Relaxed structures from a DFT study of these cases:
- an O vacancy with added S near the interface of amorphous SiO2 on amorphous InGaZnO4 (model 2)
- an O vacancy near the interface of amorphous SiO2 on amorphous InGaZnO4 (model 2)

They can include metastable forms and reference structures, such as a clean host or a free molecule. Learned potentials proposed many of the starting structures, and made any amorphous part.

A periodic cell (Ga20In20O149SSi35Zn20, charge +3, net moment 1 μB), relaxed in r2SCAN:
245
Lattice="11 0 0 0 11 0 0 0 26.7144" pbc="T T T"
In 0.019 8.974 0.043
O 3.47 9.082 0.023
In 8.408 5.826 0.125
Zn 9.014 1.153 0.204
O 6.997 1.485 0.18
Zn 10.71 3.499 0.572
O 7.206 3.99 0.604
O 6.667 6.943 0.731
Zn 5.859 0.205 0.922
O 6.715 9.489 0.934
Ga 2.531 10.486 1.046
O 9.706 10.513 1.025
Zn 2.705 7.557 1.154
O 9.717 7.75 1.248
Zn 2.33 2.502 1.646
O 3.922 6.223 1.702
O 9.562 2.372 1.827
O 1.484 9.114 1.8
O 4.21 10.989 1.775
O 1.004 4.023 1.991
O 1.587 0.799 2.138
O 9.075 5.292 2.111
In 8.409 9.106 2.221
Zn 10.684 6.501 2.339
Zn 10.54 0.646 2.45
In 7.858 3.372 2.567
In 5.701 6.596 2.571
O 3.477 3.258 2.937
O 1.44 6.764 2.967
In 2.781 5.176 3.142
O 6.551 1.916 3.327
Ga 4.538 10.178 3.418
O 7.436 7.572 3.46
O 8.95 10.72 3.475
O 6.719 5.004 3.633
Ga 1.642 8.499 3.619
In 10.989 3.454 3.697
Ga 8.463 5.91 3.833
O 3.534 8.683 3.794
O 6.322 10.075 3.838
Zn 4.753 2.309 3.942
Zn 1.873 0.687 4.205
O 0.11 1.488 4.243
Ga 7.234 0.601 4.432
O 9.107 3.958 4.376
O 10.013 6.692 4.435
O 3.809 0.535 4.452
O 4.381 6.163 4.452
O 0.854 9.876 4.599
O 1.494 4.486 5.033
Zn 9.973 10.886 5.144
Zn 6.837 8.565 5.169
Ga 5.696 5.063 5.3
Ga 3.698 7.596 5.533
O 8.557 1.193 5.605
O 4.559 3.516 5.58
O 1.768 7.664 5.598
In 0.243 6.13 6.009
Ga 2.736 3.491 6.081
O 6.611 6.685 6.121
O 4.992 8.883 6.15
O 8.33 9.481 6.083
O 6.094 0.854 6.196
O 2.376 1.66 6.33
In 8.976 3.11 6.365
O 7.015 4.162 6.377
Ga 1.03 9.327 6.442
In 4.224 10.973 6.469
O 10.893 10.835 6.858
O 9.519 5.143 7.016
Zn 6.035 2.625 7.084
O 3.934 6.499 7.137
Ga 7.755 5.738 7.243
O 2.601 9.842 7.24
Zn 7.742 0.278 7.285
Ga 0.821 1.323 7.347
O 10.812 2.837 7.371
Zn 5.528 7.547 7.62
O 10.849 8.331 7.599
Ga 9.021 8.784 7.611
O 2.758 3.945 7.853
O 7.901 2.13 8.092
O 0.946 5.983 8.059
Ga 2.77 5.783 8.341
O 8.343 7.249 8.323
Zn 10.853 4.384 8.593
O 4.43 0.431 8.655
Zn 3.21 2.225 8.731
O 5.273 3 8.827
O 8.164 9.996 8.8
O 6.819 5.504 8.933
O 1.569 1.083 9.048
In 3.447 9.617 9.1
Ga 0.525 7.626 9.243
O 5.145 8.315 9.335
O 2.412 7.643 9.524
Ga 5.379 4.653 9.567
Ga 8.516 2.572 9.759
Ga 8.57 6.076 9.829
O 9.194 4.294 9.93
O 3.673 5.404 10.03
O 9.914 1.417 10.106
Zn 9.575 10.538 10.066
In 5.384 1.479 10.344
Ga 0.634 1.994 10.343
O 0.966 3.821 10.265
O 10.379 6.628 10.278
In 6.789 8.912 10.471
O 0.047 9.244 10.479
O 3.506 2.378 10.728
O 7.351 2.068 11.142
Ga 3.652 7.489 11.096
Ga 2.804 4.007 11.168
O 7.857 7.101 11.207
O 3.218 9.504 11.2
O 5.809 10.724 11.403
Zn 0.078 5.126 11.632
O 8.461 9.752 11.551
S 5.777 4.667 11.84
In 1.374 10.246 11.765
O 1.025 1.269 12.004
O 5.356 8.033 12.057
In 9.681 8.061 12.108
O 4.359 4.271 12.515
In 7.491 0.335 12.616
O 1.746 4.399 12.623
O 2.873 6.912 12.633
Zn 7.353 3.358 12.893
O 10.621 6.44 12.936
In 4.528 9.778 12.963
In 6.846 6.659 13.073
O 0.562 9.094 13.416
In 1.001 2.581 13.614
Zn 1.196 7.132 13.637
O 9.156 0.672 13.698
O 6.397 1.948 13.687
O 8.146 4.965 13.676
O 2.681 10.49 13.718
O 10.22 3.48 13.769
O 8.321 7.922 13.88
In 3.36 5.315 14.078
O 5.93 10.585 14.256
O 5.347 6.363 14.529
Si 1.379 9.995 14.557
O 2.588 3.246 14.709
Si 9.227 4.302 14.738
O 0.415 0.265 14.889
Si 5.895 1.07 14.966
Si 9.748 0.178 15.091
O 2.188 6.605 15.307
O 4.425 1.495 15.48
Si 8.333 8.348 15.46
O 9.168 9.73 15.528
O 8.222 3.32 15.574
Si 5.452 7.348 15.843
O 4.15 8.325 15.761
O 6.743 8.302 15.84
Si 3.476 2.709 15.945
O 10.011 5.163 15.874
O 1.659 9.122 15.864
O 6.903 1.172 16.224
O 4.32 4.102 16.197
Si 2.646 7.883 16.232
O 9.528 1.178 16.327
O 9.008 7.381 16.543
Si 8.213 2.064 16.593
O 2.514 2.239 17.116
O 5.37 6.367 17.12
Si 9.557 6.015 17.199
Si 4.931 4.863 17.521
O 2.638 7.639 17.796
O 6.159 3.998 18.041
O 8.27 2.569 18.117
O 8.442 5.228 18.064
O 10.741 6.377 18.231
O 0.575 0.877 18.302
Si 1.84 1.893 18.536
O 3.769 4.887 18.622
Si 7.649 3.957 18.674
O 1.319 3.255 19.221
O 9.928 9.814 19.293
O 2.96 1.151 19.449
Si 2.693 7.99 19.383
Si 10.843 0.148 19.56
O 3.15 9.51 19.632
Si 10.972 6.657 19.827
O 1.241 7.641 19.975
O 3.748 7.036 20.12
Si 3.878 5.434 20.157
O 7.592 3.941 20.281
O 9.89 1.202 20.355
Si 2.665 10.856 20.392
O 9.764 7.49 20.526
Si 1.284 4.018 20.65
O 0.194 5.222 20.564
Si 9.345 9.049 20.645
O 1.067 10.758 20.564
O 5.334 5.154 20.713
O 2.72 4.691 20.988
O 7.746 9.092 20.968
Si 6.568 4.448 21.438
O 3.331 0.067 21.833
Si 9.383 0.654 21.799
O 1.015 2.883 21.776
O 7.763 0.581 21.892
O 9.877 10.06 21.857
O 5.622 9.93 22.221
Si 7.218 10.059 22.184
O 5.953 3.206 22.28
O 7.27 5.545 22.363
O 10.017 1.589 22.948
Si 4.427 10.725 22.954
Si 0.462 2.291 23.162
O 9.568 4.988 23.441
O 8.848 7.44 23.436
O 5.059 1.065 23.607
Si 8.245 5.929 23.579
Si 5.392 2.639 23.663
O 7.789 9.763 23.687
O 1.359 1.216 24.013
O 3.767 9.851 24.147
O 3.989 3.337 24.18
O 0.472 3.489 24.24
O 0.906 6.015 24.27
Si 8.818 8.737 24.397
Si 10.754 4.895 24.503
O 6.522 2.945 24.802
O 3.216 7.312 24.766
O 10.245 9.292 24.884
O 7.547 5.723 24.997
Si 3.954 8.682 25.241
Si 2.052 6.35 25.355
O 5.547 8.408 25.399
Si 1.17 1.252 25.626
Si 3.46 3.499 25.693
O 8.116 8.291 25.82
O 2.736 4.933 25.893
O 10.225 4.917 26.066
O 10.753 1.814 26.195
O 2.365 2.332 26.242
O 1.466 10.792 26.258
Si 6.364 2.953 26.406
Si 6.669 8.287 26.523
O 1.309 7.134 26.575
O 4.742 3.156 26.683

A periodic cell (Ga20In20O149SSi35Zn20, charge +1, net moment 1 μB), relaxed in r2SCAN:
245
Lattice="11 0 0 0 11 0 0 0 26.7144" pbc="T T T"
In 10.994 8.982 0.019
O 3.468 9.074 0.011
Zn 9.025 1.102 0.204
O 7.006 1.49 0.16
In 8.43 5.869 0.159
Zn 10.692 3.487 0.584
O 7.206 4.005 0.595
O 6.665 6.981 0.723
O 6.736 9.531 0.93
Ga 2.528 10.482 1.033
O 9.732 10.47 0.977
Zn 5.903 0.267 1.053
Zn 2.69 7.552 1.162
O 9.7 7.7 1.211
Zn 2.331 2.5 1.669
O 3.927 6.232 1.697
O 9.538 2.359 1.807
O 1.481 9.107 1.784
O 4.202 10.98 1.776
O 0.996 4.01 1.994
O 1.582 0.795 2.098
O 9.07 5.27 2.116
In 8.448 9.127 2.209
Zn 10.675 6.489 2.348
Zn 10.516 0.637 2.416
In 7.84 3.357 2.566
In 5.7 6.622 2.574
O 3.534 3.28 2.884
O 1.441 6.754 2.945
In 2.794 5.173 3.151
O 6.523 1.855 3.251
Ga 4.491 10.184 3.433
O 7.441 7.571 3.456
O 8.848 10.712 3.499
O 6.698 5 3.625
Ga 1.624 8.488 3.613
In 10.98 3.463 3.714
Ga 8.448 5.901 3.832
O 3.507 8.678 3.798
O 6.253 10.054 3.855
Zn 4.749 2.297 3.954
Zn 1.838 0.649 4.131
O 0.126 1.508 4.256
O 3.749 0.551 4.449
Ga 7.277 0.552 4.368
O 9.084 3.958 4.371
O 4.367 6.178 4.45
O 10.01 6.682 4.415
O 0.838 9.872 4.569
O 1.496 4.484 5.032
Zn 9.977 10.984 5.107
Zn 6.8 8.571 5.172
Ga 5.676 5.071 5.299
Ga 3.669 7.604 5.542
O 8.509 1.238 5.598
O 4.535 3.529 5.562
O 1.739 7.662 5.587
In 0.218 6.138 6.013
Ga 2.727 3.506 6.111
O 6.578 6.688 6.127
O 6.044 0.866 6.179
O 4.952 8.883 6.181
O 8.219 9.502 6.151
In 8.953 3.109 6.375
O 6.988 4.165 6.377
Ga 0.981 9.337 6.423
O 2.424 1.678 6.451
In 4.184 10.991 6.475
O 10.867 10.836 6.854
O 9.49 5.143 7.015
Zn 6.025 2.611 7.071
O 3.909 6.499 7.135
Zn 7.697 0.268 7.249
Ga 7.727 5.741 7.243
O 2.558 9.838 7.222
Ga 0.806 1.304 7.363
O 10.804 2.83 7.372
Zn 5.485 7.56 7.643
O 10.798 8.316 7.569
Ga 8.973 8.795 7.632
O 2.749 3.979 7.878
O 7.882 2.114 8.104
O 0.912 5.978 8.051
O 8.303 7.248 8.336
Ga 2.74 5.818 8.355
Zn 10.843 4.373 8.588
O 4.417 0.399 8.667
Zn 3.184 2.208 8.703
O 5.247 2.985 8.811
O 8.121 9.992 8.849
O 6.821 5.469 8.939
O 1.545 1.057 9.075
In 3.384 9.615 9.095
Ga 0.493 7.631 9.221
O 5.07 8.237 9.424
Ga 5.356 4.638 9.542
O 2.375 7.632 9.501
Ga 8.506 2.562 9.759
Ga 8.553 6.061 9.826
O 9.192 4.282 9.944
O 3.672 5.414 10.034
O 9.9 1.411 10.134
Zn 9.559 10.532 10.08
In 5.366 1.463 10.328
O 0.957 3.817 10.269
O 10.362 6.618 10.262
Ga 0.624 1.986 10.36
In 6.788 8.919 10.476
O 0.025 9.224 10.477
O 3.486 2.374 10.714
Ga 3.737 7.498 11.04
Ga 2.803 4.011 11.142
O 7.348 2.074 11.16
O 7.864 7.087 11.217
O 3.228 9.487 11.212
O 5.812 10.734 11.417
Zn 0.074 5.139 11.585
O 8.465 9.747 11.592
In 1.377 10.249 11.74
S 5.781 4.69 11.821
O 1.016 1.274 12.029
O 5.42 8.059 12.111
In 9.689 8.052 12.094
O 4.383 4.238 12.512
In 7.495 0.343 12.622
O 1.763 4.427 12.612
O 2.943 6.927 12.596
Zn 7.363 3.367 12.834
O 10.653 6.438 12.918
In 4.535 9.793 12.967
In 6.86 6.666 13.081
O 0.593 9.098 13.417
Zn 1.251 7.155 13.547
In 1.033 2.622 13.596
O 9.141 0.668 13.744
O 6.433 1.981 13.721
O 8.147 4.945 13.697
O 2.698 10.516 13.75
O 10.229 3.455 13.832
O 8.363 7.881 13.919
In 3.378 5.337 14.026
O 5.946 10.606 14.272
O 5.362 6.348 14.551
Si 1.394 10.001 14.561
O 2.608 3.294 14.722
Si 9.224 4.292 14.761
O 0.411 0.243 14.93
Si 5.911 1.088 14.973
Si 9.752 0.166 15.12
O 2.202 6.612 15.278
O 4.43 1.503 15.474
Si 8.343 8.336 15.481
O 8.235 3.334 15.642
O 9.175 9.716 15.566
O 4.165 8.317 15.79
O 6.747 8.305 15.848
Si 3.499 2.727 15.938
O 10.007 5.182 15.885
Si 5.464 7.34 15.852
O 1.675 9.124 15.874
O 4.374 4.088 16.222
Si 2.651 7.874 16.217
O 6.889 1.188 16.262
O 9.518 1.155 16.368
Si 8.215 2.056 16.625
O 8.98 7.382 16.607
O 2.535 2.256 17.113
O 5.403 6.367 17.143
Si 9.567 6.015 17.216
Si 4.963 4.861 17.534
O 2.631 7.612 17.788
O 6.187 4.011 18.087
O 8.493 5.207 18.118
O 8.274 2.545 18.16
O 10.77 6.383 18.232
O 0.6 0.885 18.292
Si 1.864 1.901 18.525
O 3.791 4.883 18.628
Si 7.676 3.943 18.708
O 1.341 3.259 19.222
O 9.948 9.821 19.275
O 2.982 1.152 19.438
Si 2.709 7.984 19.364
Si 10.865 0.153 19.544
O 3.166 9.508 19.602
Si 10.993 6.662 19.824
O 1.266 7.64 19.985
O 3.771 7.04 20.11
Si 3.898 5.438 20.157
O 9.918 1.211 20.337
O 7.611 3.927 20.318
Si 2.687 10.851 20.372
O 9.785 7.5 20.515
O 1.089 10.753 20.544
O 0.208 5.225 20.562
Si 9.364 9.058 20.63
Si 1.3 4.022 20.651
O 5.349 5.155 20.722
O 7.765 9.104 20.949
O 2.733 4.703 20.989
Si 6.566 4.426 21.459
O 3.36 0.053 21.81
Si 9.399 0.665 21.779
O 1.031 2.885 21.769
O 9.899 10.074 21.832
O 7.779 0.591 21.855
O 5.647 9.93 22.214
Si 7.243 10.068 22.175
O 5.928 3.174 22.265
O 7.248 5.506 22.409
O 10.024 1.602 22.927
Si 4.441 10.711 22.949
Si 0.471 2.299 23.161
O 9.577 5.012 23.445
O 8.786 7.446 23.399
O 5.062 1.051 23.61
Si 8.238 5.928 23.604
Si 5.388 2.627 23.668
O 7.836 9.797 23.666
O 1.367 1.224 24
O 3.766 9.827 24.119
O 3.986 3.326 24.171
O 0.473 3.501 24.224
O 0.925 6.012 24.258
Si 8.838 8.734 24.379
Si 10.761 4.906 24.511
O 6.528 2.949 24.786
O 3.241 7.301 24.754
O 10.293 9.213 24.818
O 7.57 5.727 25.029
Si 3.963 8.679 25.24
Si 2.066 6.353 25.35
O 5.562 8.439 25.39
Si 1.18 1.255 25.622
Si 3.466 3.496 25.692
O 8.118 8.327 25.8
O 2.752 4.933 25.879
O 10.238 4.918 26.068
O 10.759 1.814 26.174
O 2.371 2.336 26.227
O 1.491 10.791 26.223
Si 6.381 2.959 26.399
Si 6.68 8.332 26.526
O 1.319 7.136 26.556
O 4.755 3.155 26.663

A periodic cell (Ga20In20O149SSi35Zn20, charge +2), relaxed in r2SCAN:
245
Lattice="11 0 0 0 11 0 0 0 26.7144" pbc="T T T"
In 10.994 8.989 0.004
O 3.478 9.087 0.005
In 8.422 5.87 0.14
Zn 9.02 1.117 0.192
O 7.001 1.495 0.165
Zn 10.699 3.5 0.572
O 7.212 4.008 0.591
O 6.656 6.973 0.712
O 6.724 9.521 0.919
Zn 5.876 0.243 0.983
Ga 2.528 10.487 1.022
O 9.726 10.483 0.958
Zn 2.701 7.565 1.148
O 9.708 7.716 1.21
Zn 2.342 2.513 1.651
O 3.928 6.245 1.703
O 9.554 2.377 1.819
O 1.489 9.112 1.782
O 4.197 10.998 1.772
O 1.006 4.029 1.986
O 1.575 0.807 2.08
O 9.071 5.29 2.111
In 8.452 9.143 2.184
Zn 10.687 6.496 2.324
Zn 10.516 0.645 2.396
In 7.851 3.382 2.562
In 5.706 6.637 2.567
O 3.517 3.281 2.905
O 1.437 6.756 2.963
In 2.798 5.183 3.148
O 6.536 1.905 3.281
O 7.444 7.597 3.445
Ga 4.495 10.208 3.43
O 8.865 10.722 3.485
O 6.713 5.026 3.625
Ga 1.629 8.495 3.603
In 10.988 3.46 3.69
Ga 8.46 5.93 3.823
O 3.512 8.698 3.798
O 6.26 10.088 3.848
Zn 4.756 2.318 3.962
Zn 1.845 0.642 4.083
Ga 7.301 0.574 4.34
O 0.154 1.52 4.274
O 9.11 3.976 4.371
O 10.011 6.706 4.429
O 3.741 0.569 4.453
O 4.377 6.196 4.451
O 0.848 9.876 4.566
O 1.504 4.489 5.046
Zn 6.814 8.598 5.149
Zn 9.998 10.995 5.095
Ga 5.692 5.09 5.292
Ga 3.679 7.625 5.533
O 8.524 1.242 5.583
O 4.544 3.557 5.57
O 1.747 7.671 5.595
In 0.235 6.136 6.001
Ga 2.746 3.538 6.131
O 6.606 6.705 6.122
O 8.231 9.514 6.145
O 6.046 0.886 6.198
O 4.964 8.908 6.161
In 8.984 3.114 6.359
O 7.007 4.183 6.363
Ga 0.995 9.343 6.417
In 4.19 0.011 6.473
O 2.493 1.71 6.545
O 10.891 10.848 6.846
O 9.517 5.144 7.022
Zn 6.048 2.636 7.07
O 3.924 6.539 7.138
Zn 7.71 0.285 7.229
Ga 7.748 5.739 7.235
O 2.569 9.841 7.231
Ga 0.831 1.305 7.37
O 10.839 2.835 7.371
Zn 5.53 7.577 7.602
O 10.808 8.338 7.578
Ga 8.979 8.795 7.619
O 2.757 4.023 7.9
O 7.92 2.147 8.06
O 0.928 5.999 8.055
O 8.322 7.245 8.327
Ga 2.771 5.847 8.362
Zn 10.861 4.383 8.579
O 4.422 0.374 8.673
Zn 3.183 2.224 8.685
O 5.236 2.993 8.799
O 8.13 9.996 8.836
O 6.854 5.452 8.949
O 1.548 1.054 9.095
In 3.439 9.567 9.068
Ga 0.498 7.626 9.207
O 5.138 8.27 9.36
O 2.397 7.6 9.508
Ga 5.417 4.61 9.594
Ga 8.493 2.567 9.744
Ga 8.568 6.059 9.819
O 9.214 4.283 9.952
O 9.903 1.434 10.138
O 3.748 5.441 10.077
Zn 9.562 10.557 10.057
In 5.345 1.423 10.296
Ga 0.623 2.009 10.348
O 0.976 3.836 10.281
O 10.372 6.64 10.277
O 0.042 9.247 10.449
In 6.804 8.943 10.456
O 3.49 2.377 10.707
O 7.276 1.915 10.977
Ga 3.7 7.44 11.054
Ga 2.833 4.016 11.15
O 7.87 7.117 11.186
O 3.218 9.464 11.174
O 5.78 10.69 11.451
Zn 0.059 5.126 11.594
O 8.473 9.781 11.572
In 1.389 10.251 11.706
S 5.889 4.495 11.905
O 1.006 1.265 12.011
O 5.364 7.992 12.049
In 9.685 8.069 12.085
In 7.494 0.443 12.531
O 4.393 4.264 12.512
O 1.783 4.42 12.619
O 2.897 6.935 12.623
O 10.604 6.419 12.93
In 4.52 9.739 12.946
In 6.832 6.657 13.006
O 0.556 9.078 13.36
In 1.048 2.596 13.581
Zn 1.204 7.118 13.572
Zn 7.064 3.516 13.748
O 2.665 10.486 13.685
O 9.057 0.714 13.773
O 6.253 1.878 13.751
O 10.288 3.524 13.814
O 8.301 7.917 13.842
O 8.153 5.066 13.925
In 3.362 5.319 14.028
O 5.873 10.489 14.326
O 5.367 6.301 14.517
Si 1.362 9.974 14.508
O 2.658 3.2 14.671
Si 9.326 4.316 14.813
O 0.378 0.221 14.864
Si 5.831 0.943 15.037
Si 9.721 0.138 15.095
O 2.18 6.571 15.285
Si 8.337 8.294 15.425
O 9.17 9.676 15.518
O 4.381 1.381 15.606
O 8.262 3.247 15.551
O 4.159 8.266 15.748
Si 5.462 7.29 15.827
O 1.666 9.094 15.809
O 6.76 8.233 15.854
Si 3.475 2.665 15.954
O 10.108 5.055 16.019
O 4.38 4.02 16.2
Si 2.642 7.853 16.198
O 6.887 1.149 16.253
O 9.519 1.095 16.377
O 9.042 7.304 16.476
Si 8.221 2 16.618
O 2.447 2.298 17.106
O 5.372 6.315 17.11
Si 9.585 6.002 17.249
Si 4.947 4.812 17.519
O 2.607 7.64 17.772
O 8.301 2.567 18.116
O 6.186 3.97 18.052
O 8.453 5.231 18.109
O 0.56 0.896 18.302
O 10.74 6.422 18.282
Si 1.819 1.916 18.534
O 3.779 4.84 18.613
Si 7.668 3.942 18.696
O 1.306 3.272 19.239
O 9.928 9.825 19.297
O 2.957 1.16 19.416
Si 2.709 7.993 19.355
Si 10.844 0.159 19.562
O 3.166 9.516 19.6
Si 10.994 6.684 19.875
O 1.28 7.647 20.003
Si 3.896 5.428 20.134
O 3.785 7.031 20.056
O 7.601 3.905 20.3
O 9.901 1.221 20.354
Si 2.678 10.861 20.364
O 1.081 10.757 20.544
O 0.203 5.241 20.596
O 9.795 7.521 20.573
Si 1.292 4.035 20.667
O 5.352 5.144 20.689
Si 9.356 9.074 20.663
O 2.732 4.714 20.98
O 7.757 9.116 20.969
Si 6.561 4.42 21.445
O 3.354 0.075 21.799
Si 9.384 0.683 21.801
O 1.034 2.896 21.785
O 7.765 0.605 21.878
O 9.891 10.095 21.857
O 5.634 9.94 22.217
Si 7.229 10.08 22.191
O 5.92 3.179 22.262
O 7.254 5.504 22.382
O 10.013 1.626 22.943
Si 4.426 10.724 22.944
Si 0.465 2.312 23.171
O 9.575 5.019 23.441
O 8.771 7.451 23.393
O 5.047 1.06 23.614
Si 8.23 5.93 23.589
Si 5.381 2.634 23.666
O 7.819 9.801 23.683
O 1.361 1.232 24.004
O 3.751 9.836 24.112
O 3.982 3.341 24.171
O 0.473 3.512 24.238
O 0.919 6.025 24.258
Si 8.829 8.734 24.376
Si 10.757 4.919 24.509
O 6.522 2.95 24.785
O 3.236 7.308 24.753
O 10.285 9.215 24.811
O 7.556 5.723 25.012
Si 3.96 8.687 25.227
Si 2.062 6.36 25.349
O 5.559 8.441 25.374
Si 1.177 1.261 25.623
Si 3.463 3.506 25.691
O 8.119 8.313 25.801
O 2.745 4.941 25.884
O 10.233 4.934 26.068
O 10.759 1.823 26.182
O 2.372 2.341 26.231
O 1.485 10.793 26.219
Si 6.377 2.966 26.397
Si 6.673 8.322 26.512
O 1.319 7.144 26.559
O 4.752 3.167 26.667

A periodic cell (Ga20In20O149SSi35Zn20, charge +2), relaxed in HSE06:
245
Lattice="11 0 0 0 11 0 0 0 26.7144" pbc="T T T"
O 6.981 1.425 0.131
In 8.416 5.771 0.131
Zn 9.024 1.06 0.163
Zn 10.695 3.448 0.568
O 7.212 3.93 0.586
O 6.694 6.912 0.702
Zn 5.868 0.143 0.918
O 6.749 9.443 0.927
O 9.752 10.441 0.955
Ga 2.545 10.46 1.014
Zn 2.742 7.55 1.118
O 9.756 7.694 1.217
Zn 2.341 2.508 1.656
O 3.964 6.258 1.742
O 9.52 2.317 1.772
O 1.544 9.072 1.788
O 4.221 10.916 1.779
O 0.98 3.988 1.998
O 1.612 0.782 2.074
O 9.064 5.249 2.096
In 8.491 9.086 2.172
Zn 10.708 6.449 2.324
Zn 10.538 0.63 2.36
In 7.859 3.329 2.559
In 5.752 6.607 2.567
O 3.51 3.277 2.921
O 1.46 6.719 2.99
In 2.841 5.183 3.171
O 6.54 1.87 3.292
O 7.462 7.561 3.434
Ga 4.497 10.176 3.453
O 8.854 10.659 3.477
O 6.719 4.985 3.623
Ga 1.663 8.457 3.614
In 0.001 3.438 3.713
Ga 8.461 5.891 3.805
O 3.523 8.679 3.886
O 6.238 10.036 3.936
Zn 4.754 2.287 3.966
Zn 1.839 0.589 4.085
O 0.143 1.484 4.22
Ga 7.314 0.518 4.301
O 9.105 3.907 4.346
O 10.028 6.628 4.401
O 3.742 0.536 4.469
O 4.374 6.164 4.485
O 0.856 9.827 4.566
O 1.495 4.444 5.058
Zn 9.995 10.99 5.073
Zn 6.795 8.541 5.219
Ga 5.707 5.058 5.293
O 8.486 1.202 5.572
O 4.548 3.528 5.579
O 1.734 7.64 5.643
Ga 3.686 7.586 5.598
In 0.245 6.083 5.976
Ga 2.747 3.48 6.121
O 6.628 6.654 6.066
O 8.207 9.482 6.218
O 5.998 0.854 6.253
In 8.94 3.066 6.348
O 4.963 8.825 6.312
O 7.004 4.138 6.405
Ga 0.99 9.326 6.428
O 2.437 1.672 6.523
In 4.189 10.945 6.485
O 10.883 10.838 6.809
O 9.511 5.101 6.94
Zn 6.017 2.598 7.102
Zn 7.662 0.224 7.218
Ga 7.755 5.723 7.209
O 3.875 6.476 7.176
O 2.552 9.857 7.244
Ga 0.791 1.293 7.375
O 10.761 2.793 7.393
O 10.819 8.406 7.675
Ga 8.984 8.79 7.681
Zn 5.49 7.402 7.766
O 2.734 3.95 7.887
O 7.879 2.044 8.089
O 0.883 5.988 8.057
Ga 2.694 5.772 8.349
O 8.431 7.163 8.291
Zn 10.778 4.378 8.563
O 4.371 0.419 8.719
Zn 3.132 2.162 8.703
O 6.536 5.772 8.78
O 5.307 3.014 8.867
O 8.086 9.911 8.927
O 1.463 1.048 9.116
In 3.36 9.633 9.107
Ga 0.491 7.63 9.248
Ga 5.3 4.701 9.494
O 2.341 7.701 9.546
O 4.997 8.266 9.534
Ga 8.429 2.561 9.74
O 8.994 4.332 9.777
Ga 8.586 6.14 9.836
O 3.6 5.399 10.017
Zn 9.496 10.557 10.142
O 9.827 1.446 10.199
O 0.864 3.838 10.293
O 10.379 6.619 10.303
In 5.32 1.503 10.354
Ga 0.555 2.012 10.378
In 6.734 8.971 10.549
O 10.97 9.268 10.591
O 3.448 2.396 10.705
Ga 2.779 4.029 11.125
Ga 3.718 7.599 11.057
O 7.288 2.113 11.163
O 7.845 7.137 11.206
O 3.189 9.573 11.234
O 5.782 10.797 11.447
Zn 0.125 5.204 11.663
O 8.4 9.783 11.658
S 5.757 4.783 11.785
In 1.348 10.295 11.789
O 0.997 1.31 12.045
In 9.666 8.111 12.136
O 5.41 8.14 12.18
O 4.382 4.305 12.476
O 1.773 4.442 12.607
O 2.933 6.949 12.572
In 7.471 0.405 12.658
Zn 7.3 3.424 12.839
O 10.663 6.529 12.943
In 4.52 9.866 12.996
In 6.847 6.706 13.097
O 0.611 9.153 13.454
In 1.03 2.657 13.609
Zn 1.264 7.228 13.584
O 6.407 2.023 13.732
O 8.135 4.972 13.687
O 9.137 0.695 13.755
O 10.249 3.528 13.792
O 2.699 10.569 13.773
O 8.351 7.895 13.925
In 3.386 5.372 14.012
O 5.932 10.661 14.283
O 5.359 6.373 14.553
Si 1.406 10.051 14.599
O 2.61 3.322 14.708
Si 9.224 4.319 14.743
O 0.409 0.283 14.944
Si 5.896 1.136 14.994
Si 9.747 0.185 15.127
O 2.231 6.655 15.261
O 4.418 1.548 15.487
Si 8.348 8.352 15.489
O 9.185 9.726 15.544
O 8.261 3.327 15.602
O 4.18 8.346 15.79
O 6.755 8.317 15.849
Si 3.482 2.767 15.947
O 9.992 5.204 15.872
Si 5.468 7.36 15.861
O 1.701 9.159 15.892
O 4.346 4.129 16.228
Si 2.672 7.902 16.225
O 6.881 1.229 16.267
O 9.504 1.154 16.381
Si 8.218 2.079 16.622
O 8.998 7.405 16.604
O 2.507 2.288 17.101
O 5.399 6.387 17.142
Si 9.566 6.03 17.213
Si 4.956 4.886 17.541
O 2.65 7.607 17.782
O 8.283 2.586 18.143
O 6.186 4.028 18.059
O 8.475 5.237 18.1
O 10.774 6.373 18.222
O 0.607 0.895 18.284
Si 1.867 1.908 18.524
O 3.8 4.902 18.644
Si 7.669 3.972 18.695
O 1.359 3.257 19.236
O 9.97 9.824 19.253
O 2.999 1.147 19.406
Si 2.72 7.984 19.359
Si 10.88 0.155 19.534
O 3.174 9.508 19.571
Si 0.004 6.658 19.812
O 1.276 7.634 19.963
O 3.777 7.051 20.119
Si 3.9 5.451 20.174
O 9.929 1.206 20.326
O 7.6 3.943 20.297
Si 2.705 10.85 20.345
O 9.801 7.504 20.492
O 1.11 10.762 20.525
O 0.217 5.226 20.552
Si 9.384 9.059 20.601
Si 1.309 4.028 20.657
O 5.345 5.162 20.743
O 7.788 9.103 20.916
O 2.735 4.716 20.998
Si 6.569 4.426 21.453
O 3.385 0.036 21.779
Si 9.417 0.654 21.765
O 1.039 2.898 21.779
O 9.918 10.067 21.805
O 7.802 0.577 21.85
O 5.678 9.919 22.181
Si 7.272 10.052 22.151
O 5.946 3.169 22.258
O 7.267 5.499 22.394
O 10.044 1.584 22.915
Si 4.469 10.691 22.91
Si 0.481 2.288 23.156
O 9.586 4.985 23.446
O 8.814 7.417 23.392
O 5.074 1.032 23.578
Si 5.399 2.604 23.647
Si 8.254 5.908 23.589
O 7.858 9.763 23.641
O 1.38 1.213 23.991
O 3.813 9.796 24.081
O 3.999 3.299 24.156
O 0.473 3.474 24.235
O 0.933 5.983 24.258
Si 8.857 8.706 24.361
Si 10.768 4.882 24.509
O 3.252 7.281 24.722
O 6.529 2.913 24.777
O 10.305 9.187 24.812
O 7.573 5.707 25.007
Si 3.989 8.65 25.2
Si 2.087 6.33 25.327
O 5.578 8.38 25.382
Si 1.194 1.239 25.609
Si 3.478 3.475 25.67
O 8.139 8.299 25.784
O 2.785 4.92 25.862
O 10.244 4.894 26.064
O 10.773 1.781 26.168
O 2.376 2.329 26.218
O 1.509 10.778 26.213
Si 6.374 2.901 26.384
O 1.357 7.118 26.541
Si 6.705 8.258 26.503
O 4.755 3.121 26.651
In 0.012 8.95 26.71
O 3.497 9.07 26.679
